Relaxed point defects in SiBeP2 (Pna21)

Each is one defect in a periodic cell, named by the atoms that it adds and removes. Nearby atoms may have rearranged, and its site needn't be the most stable one. Unless it was free, the lattice is the bulk crystal's, which may come from another functional.

One interstitial H atom (Be16HP32Si16, charge +1), loosely relaxed in r2SCAN:
65
Lattice="-6.2275 -7.2052 5.9564 6.2275 -7.2052 5.9564 -6.2275 7.2052 5.9564" pbc="T T T"
Si -0.51 -0.93 2.971
P -2.648 2.66 3.709
P 0.509 -2.748 3.769
P -2.609 -0.841 3.763
Si -5.701 -6.319 5.935
Si -2.597 -4.497 5.949
Si 3.597 -4.5 5.935
Be -2.575 -0.879 5.946
Si -5.713 0.917 5.943
Be -5.688 4.502 5.945
Si 0.503 -6.286 5.96
Be -5.693 -2.698 5.972
Be 0.537 -2.696 5.951
Si -2.616 2.707 5.969
P -3.609 -6.339 6.736
P 2.606 -6.345 6.736
P -6.746 -4.481 6.715
P -0.5 -4.44 6.744
P -3.635 -2.636 6.667
P -6.76 -0.936 6.66
P -0.526 -0.944 6.671
P -3.615 0.859 6.743
P -6.722 2.757 6.737
P -6.748 6.25 6.666
Be -6.985 -4.852 8.822
Si -3.622 -9.884 8.93
Si 2.605 -9.89 8.939
Si -0.517 -8.102 8.936
Be -3.64 -6.286 8.912
Be 2.559 -6.318 8.921
Be -0.528 -4.486 8.926
H -6.066 -3.469 8.856
Si -3.491 -2.632 8.915
Si -0.472 -0.878 8.929
Si -6.766 -0.784 8.903
Be -3.639 0.923 8.921
Be -6.757 2.737 8.922
P 0.522 -6.248 9.64
P -2.582 -4.534 9.65
P -8.8 2.672 9.644
P -2.578 2.673 9.636
P 0.502 -9.942 9.732
P -2.618 -8.036 9.716
P -5.685 -6.292 9.65
P 0.51 -2.734 9.715
P -8.843 -0.837 9.723
P -2.559 -0.792 9.73
P -5.682 1.006 9.652
P -5.589 -2.521 9.768
Be -2.584 -8.085 11.899
Si -5.718 -6.301 11.916
Si -2.598 -4.494 11.913
Be -8.806 -0.888 11.91
Be -2.57 -0.883 11.916
Be -5.697 -2.718 11.962
P -3.639 -9.841 12.615
P -9.872 -2.638 12.625
P -3.637 -2.641 12.628
P -6.758 -0.943 12.624
P -3.613 -6.339 12.693
P -6.733 -4.455 12.686
Si -3.625 -9.88 14.87
Be -3.632 -6.283 14.879
Be -6.751 -4.481 14.885
P -5.671 -6.23 15.592

One interstitial H atom (Be16HP32Si16, charge -1), loosely relaxed in r2SCAN:
65
Lattice="-6.2275 -7.2052 5.9564 6.2275 -7.2052 5.9564 -6.2275 7.2052 5.9564" pbc="T T T"
Si -0.518 -0.902 3.003
P -2.585 2.654 3.717
P 0.501 -2.745 3.793
P -2.618 -0.844 3.789
H -1.643 -6.054 5.239
Si -2.419 -4.794 5.866
Si -5.73 -6.307 5.994
Si 0.451 -6.266 5.966
Si 3.619 -4.52 5.987
Be -5.64 -2.719 5.993
Be 0.56 -2.678 5.985
Be -2.596 -0.963 5.982
Si -5.708 0.897 5.982
Si -2.603 2.672 5.984
Be -5.687 4.505 5.984
P 2.593 -6.365 6.748
P -3.571 -2.782 6.654
P -6.738 -0.957 6.701
P -0.531 -0.945 6.696
P -6.772 6.244 6.695
P -3.668 -6.411 6.817
P -6.733 -4.452 6.766
P -0.432 -4.399 6.822
P -3.602 0.818 6.76
P -6.721 2.75 6.752
Si 2.595 -9.881 8.932
Be 2.587 -6.306 8.935
Si -3.619 -2.709 8.894
Be -3.631 0.888 8.945
Be -6.763 2.708 8.934
Si -3.622 -9.909 8.965
Si -0.505 -8.111 8.962
Be -3.661 -6.314 8.98
Be -6.762 -4.49 8.955
Be -0.517 -4.483 8.985
Si -6.735 -0.884 8.969
Si -0.511 -0.899 8.96
P -8.821 2.678 9.611
P -5.709 -6.251 9.684
P 0.539 -6.256 9.677
P -2.584 -4.553 9.67
P -5.718 -2.739 9.731
P -2.614 -0.87 9.731
P -5.67 0.967 9.66
P -2.581 2.651 9.677
P 0.506 -9.949 9.754
P -2.608 -8.061 9.753
P 0.515 -2.73 9.762
P -8.843 -0.834 9.767
Be -2.557 -8.105 11.936
Si -5.724 -6.298 11.944
Si -2.605 -4.506 11.928
Be -5.697 -2.694 11.921
Be -2.588 -0.899 11.919
Be -8.824 -0.906 11.952
P -3.652 -2.646 12.627
P -3.62 -9.855 12.655
P -3.614 -6.359 12.715
P -6.725 -4.447 12.725
P -9.867 -2.686 12.659
P -6.764 -0.947 12.663
Si -3.61 -9.89 14.921
Be -3.648 -6.297 14.901
Be -6.759 -4.49 14.918
P -5.702 -6.25 15.638
